Relaxed structures: P-6m2 InSe(0001) on P4/nmm BaHI(001)

5 cells of InSe(0001) on 3 of BaHI(001), with [10-10] along [110]; the film is strained by −0.6% and −4.4% in the plane and +1.8% along its normal. The learned potential PET-MAD placed the film on the substrate, for up to three pairs of terminations. DFT then relaxed up to 6 Å on each side of the interface, with the rest of the substrate held and the rest of the film rigid, and the same atoms of each slab alone.

The strained slab of P-6m2 InSe(0001) alone (40 In and 40 Se atoms), relaxed in r2SCAN+rVV10:
80
Lattice="4.7147 4.7147 0 -9.4294 4.7147 0 0 0 44.8" pbc="T T F"
Se -1.875 1.885 6.787
Se 1.895 2.827 6.786
Se -4.704 4.716 6.787
Se -0.931 5.658 6.786
Se -3.762 8.487 6.787
In -4.05 2.539 8.11
In -0.281 3.481 8.109
In 3.491 4.422 8.11
In -6.88 5.368 8.11
In -3.107 6.311 8.11
In -4.053 2.545 10.894
In -0.282 3.488 10.894
In 3.491 4.431 10.894
In -6.882 5.373 10.894
In -3.11 6.318 10.894
Se -1.877 1.891 12.213
Se 1.894 2.834 12.213
Se -4.706 4.72 12.213
Se -0.935 5.663 12.213
Se -3.763 8.491 12.213
Se -4.064 2.529 15.388
Se -0.293 3.471 15.388
Se 3.479 4.414 15.388
Se -6.893 5.357 15.388
Se -3.122 6.3 15.388
In 0.359 1.297 16.71
In -6.241 3.183 16.71
In -2.47 4.126 16.71
In 1.302 5.068 16.71
In -5.298 6.954 16.71
In 0.359 1.297 19.491
In -6.241 3.183 19.491
In -2.469 4.126 19.491
In 1.302 5.069 19.491
In -5.298 6.955 19.491
Se -4.065 2.532 20.813
Se -0.294 3.475 20.813
Se 3.478 4.418 20.813
Se -6.894 5.361 20.813
Se -3.122 6.304 20.813
Se -1.876 1.885 23.988
Se 1.896 2.828 23.988
Se -4.705 4.714 23.988
Se -0.933 5.657 23.988
Se -3.762 8.486 23.988
In -4.052 2.541 25.31
In -0.28 3.484 25.31
In 3.491 4.427 25.31
In -6.881 5.37 25.31
In -3.109 6.313 25.31
In -4.052 2.543 28.091
In -0.28 3.486 28.091
In 3.491 4.429 28.091
In -6.881 5.372 28.091
In -3.109 6.315 28.091
Se -1.877 1.891 29.413
Se 1.894 2.834 29.413
Se -4.706 4.72 29.413
Se -0.935 5.663 29.413
Se -3.763 8.491 29.413
Se -4.064 2.529 32.588
Se -0.293 3.471 32.588
Se 3.479 4.414 32.588
Se -6.893 5.357 32.588
Se -3.122 6.3 32.588
In 0.359 1.297 33.91
In -6.241 3.183 33.91
In -2.47 4.126 33.91
In 1.302 5.068 33.91
In -5.298 6.954 33.91
In 0.365 1.29 36.694
In -6.235 3.176 36.694
In -2.464 4.119 36.694
In 1.308 5.061 36.694
In -5.293 6.947 36.694
Se -4.06 2.521 38.014
Se -0.288 3.464 38.014
Se 3.484 4.407 38.014
Se -6.889 5.35 38.014
Se -3.117 6.293 38.014
